Relaxed point defects in Sn2O3 (R-3)

Each is one defect in a periodic cell, named by the atoms that it adds and removes. Nearby atoms may have rearranged, and its site needn't be the most stable one. Unless it was free, the lattice is the bulk crystal's, which may come from another functional.

One interstitial H atom (HO36Sn24, charge +1), loosely relaxed in r2SCAN+rVV10:
61
Lattice="5.314 -9.2041 0 -2.657 -7.6701 6.8674 -7.971 -1.534 -6.8674" pbc="T T T"
O -6.248 -4.509 -5.776
O -3.598 -9.127 -5.61
H -3.915 -8.701 -4.778
Sn -5.34 -6.091 -4.681
Sn -2.488 -11.025 -4.549
Sn -2.619 -13.787 -2.213
Sn -5.307 -9.173 -2.203
Sn -0.047 -9.226 -2.234
Sn -2.7 -4.587 -2.227
O -4.491 -13.774 -1.164
O 0.891 -7.608 -1.17
O 0.821 -4.61 -1.155
O -7.038 -12.234 -1.14
O -1.726 -12.195 -1.105
O -4.393 -10.782 -1.129
O 0.923 -10.78 -1.101
O -7.161 -9.175 -1.143
O -1.875 -9.192 -1.129
O 3.522 -9.188 -1.059
O -4.409 -7.598 -1.098
O -7.07 -6.19 -1.096
O -1.762 -6.186 -1.127
O -4.527 -4.588 -1.11
O -1.749 -2.995 -1.127
O -9.745 -7.659 -1.031
Sn -5.288 -15.294 -0.061
Sn -7.96 -10.744 -0.066
Sn 2.602 -7.67 -0.071
Sn 0.002 -3.077 -0.057
Sn -5.305 -12.258 -0.009
Sn 0.004 -12.259 0.025
Sn -2.658 -10.726 0.009
Sn 2.662 -10.735 0.016
Sn -7.971 -7.671 0.035
Sn -2.667 -7.66 0.011
Sn -5.323 -6.122 0.022
Sn -0.02 -6.133 -0.031
O -3.61 -15.395 1.118
O -6.13 -13.822 1.093
O -0.818 -13.795 1.139
O -3.58 -12.212 1.113
O 1.747 -12.202 1.138
O -6.245 -10.796 1.086
O -0.923 -10.778 1.125
O 4.419 -10.827 1.11
O -8.753 -9.253 1.122
O -3.471 -9.2 1.13
O 1.863 -9.178 1.112
O -6.241 -7.606 1.14
O -0.913 -7.606 1.105
O -3.58 -6.181 1.125
O 1.749 -6.19 1.071
O -0.786 -4.598 1.098
Sn -2.658 -13.803 2.235
Sn -5.311 -9.226 2.229
Sn 0.013 -9.193 2.221
Sn -2.62 -4.607 2.22
Sn -0.002 -12.271 4.606
Sn -2.665 -7.658 4.624
O 0.946 -13.904 5.736
O -1.733 -9.267 5.702

One interstitial H atom (HO36Sn24, charge -1), loosely relaxed in r2SCAN+rVV10:
61
Lattice="5.314 -9.2041 0 -2.657 -7.6701 6.8674 -7.971 -1.534 -6.8674" pbc="T T T"
O -6.24 -4.591 -5.807
O -3.601 -9.143 -5.747
Sn -2.651 -10.744 -4.666
Sn -5.297 -6.134 -4.54
H -6.077 -4.532 -3.184
Sn -2.535 -13.757 -2.454
Sn -5.366 -9.2 -2.27
Sn -0.032 -9.197 -2.235
Sn -2.693 -4.59 -2.233
O -7.093 -12.202 -1.164
O -1.737 -12.191 -1.156
O -7.212 -9.205 -1.17
O -4.421 -7.623 -1.151
O -7.065 -6.208 -1.198
O 0.743 -4.614 -1.161
O -4.584 -13.812 -1.126
O -4.433 -10.782 -1.149
O 0.902 -10.794 -1.132
O -1.879 -9.194 -1.146
O 3.417 -9.186 -1.113
O -9.774 -7.629 -1.121
O 0.881 -7.632 -1.112
O -1.778 -6.203 -1.137
O -4.455 -4.597 -1.065
O -1.762 -3.004 -1.126
Sn -2.691 -10.749 -0.05
Sn -8.008 -7.658 -0.064
Sn -5.357 -15.315 -0.013
Sn -5.34 -12.286 -0.043
Sn -0.026 -12.27 -0.019
Sn -8.005 -10.747 -0.03
Sn 2.631 -10.737 -0.003
Sn -2.702 -7.676 -0.012
Sn 2.611 -7.659 0.036
Sn -5.353 -6.142 -0.049
Sn -0.048 -6.144 -0.01
Sn -0.022 -3.082 -0.009
O -3.601 -15.417 1.094
O -6.14 -13.782 1.142
O -0.853 -13.815 1.075
O -3.596 -12.195 1.103
O 1.701 -12.193 1.131
O -6.261 -10.791 1.066
O -0.956 -10.791 1.087
O 4.38 -10.787 1.088
O -8.798 -9.205 1.084
O -3.499 -9.223 1.094
O 1.814 -9.22 1.133
O -6.273 -7.617 1.07
O -0.973 -7.623 1.113
O -3.634 -6.22 1.106
O 1.647 -6.21 1.125
O -0.866 -4.604 1.105
Sn -2.687 -13.814 2.174
Sn -5.347 -9.217 2.173
Sn -0.04 -9.221 2.214
Sn -2.695 -4.611 2.231
Sn -0.046 -12.277 4.638
Sn -2.726 -7.661 4.644
O -1.781 -9.269 5.727
O 0.848 -13.864 5.764

One interstitial H atom (HO84Sn56, atomic moments summing to 0.6 μB), relaxed in r2SCAN+rVV10:
141
Lattice="10.628 9.2041 0 -2.657 13.8062 0 2.657 7.6701 13.7349" pbc="T T T"
Sn -0.011 3.061 0.005
Sn -0.002 6.13 0
Sn 7.965 10.734 0
Sn -0.009 15.342 0.011
O 1.72 3 1.137
O 4.499 4.603 1.117
O 1.747 6.194 1.101
O -0.922 7.612 1.105
O 4.39 7.61 1.1
O 1.844 9.197 1.102
O 7.153 9.194 1.111
O -0.913 10.8 1.107
O 4.397 10.802 1.108
O 9.7 10.793 1.122
O 1.737 12.213 1.105
O 7.043 12.214 1.11
O -0.815 13.795 1.119
O 4.496 13.804 1.108
O 9.803 13.803 1.124
O 1.737 15.403 1.118
O 7.048 15.407 1.11
O 4.385 16.818 1.11
O 7.159 18.404 1.109
O 4.4 20.005 1.112
O 7.051 21.415 1.108
Sn 2.653 4.602 2.217
Sn 0.003 9.203 2.207
Sn 5.31 9.202 2.211
Sn 2.656 13.801 2.216
Sn 7.96 13.809 2.218
Sn 5.317 18.407 2.211
Sn 7.97 23.003 2.219
Sn 2.668 10.743 4.639
Sn 7.982 10.738 4.626
Sn 0.033 15.342 4.63
Sn 5.325 15.349 4.636
Sn 10.648 15.358 4.627
Sn 7.98 19.946 4.643
Sn 2.677 19.95 4.642
O 0.947 4.554 5.719
O 3.491 6.154 5.741
O 0.936 7.738 5.742
O 3.583 9.149 5.744
O 0.826 10.746 5.74
O 6.137 10.738 5.728
O 3.598 12.331 5.742
O 8.926 12.344 5.694
O 0.939 13.743 5.74
O 6.247 13.744 5.724
O 3.488 15.347 5.743
O 8.801 15.358 5.721
O 0.944 16.939 5.74
O 6.248 16.939 5.743
O 3.588 18.35 5.744
O 8.899 18.35 5.741
O 6.139 19.954 5.748
O 8.91 21.538 5.739
O 6.237 22.956 5.746
O 8.813 24.55 5.717
O 6.25 7.735 5.755
Sn 10.656 12.285 6.829
Sn 7.996 13.806 6.821
Sn 0.021 18.419 6.849
Sn 7.989 23.019 6.842
Sn 2.666 7.679 6.868
Sn 5.319 9.213 6.858
Sn 0.016 12.276 6.864
Sn 5.339 12.274 6.855
Sn 2.677 13.806 6.857
Sn 2.672 16.877 6.867
Sn 7.983 16.875 6.861
Sn 5.325 18.413 6.859
Sn 10.637 18.415 6.858
Sn 5.326 21.486 6.874
O 7.109 12.309 7.924
O 9.727 13.756 7.946
O 7.195 24.565 7.948
O 1.853 6.136 7.975
O 4.404 7.743 7.984
O 1.743 9.156 7.979
O 4.521 10.747 7.985
O 1.755 12.34 7.981
O 4.42 13.749 7.971
O 1.858 15.336 7.978
O 7.173 15.324 7.962
O 4.411 16.938 7.983
O 9.72 16.94 7.976
O 1.75 18.356 7.977
O 7.061 18.352 7.977
O 4.512 19.945 7.984
O 9.821 19.945 7.978
O 7.069 21.552 7.975
O 4.389 22.96 7.997
O 9.72 22.958 7.969
O 9.728 26.152 7.963
Sn 8.008 10.723 9.065
Sn 2.675 10.75 9.085
Sn 0.007 15.35 9.071
Sn 5.338 15.339 9.077
Sn 10.634 15.334 9.07
Sn 2.666 19.95 9.082
Sn 7.979 19.951 9.08
H 6.731 11.608 10.321
Sn 2.658 7.673 11.508
Sn 5.31 12.293 11.51
Sn 2.661 16.871 11.504
Sn 7.978 16.87 11.505
Sn 5.31 21.482 11.502
Sn 10.632 21.472 11.511
Sn 7.965 26.074 11.506
O 3.572 9.254 12.626
O 6.198 10.695 12.639
O 3.452 12.26 12.626
O 6.251 13.862 12.59
O 3.575 15.27 12.605
O 8.894 15.273 12.607
O 0.819 16.876 12.606
O 6.131 16.876 12.602
O 11.444 16.877 12.61
O 3.583 18.467 12.606
O 8.892 18.465 12.609
O 0.922 19.878 12.605
O 6.232 19.883 12.602
O 11.54 19.872 12.614
O 3.472 21.49 12.614
O 8.783 21.485 12.607
O 6.226 23.072 12.612
O 11.55 23.067 12.61
O 8.885 24.482 12.606
O 6.126 26.076 12.61
O 8.897 27.667 12.608
Sn 7.977 13.804 13.732
Sn 5.316 15.336 13.712
Sn 10.632 15.337 13.721
Sn 5.318 18.408 13.726
Sn 2.66 19.944 13.72
Sn 7.97 19.945 13.719
Sn 7.965 23.015 13.731
Sn 5.302 24.546 13.728
Sn 10.626 24.544 13.719
Sn 10.633 27.612 13.728
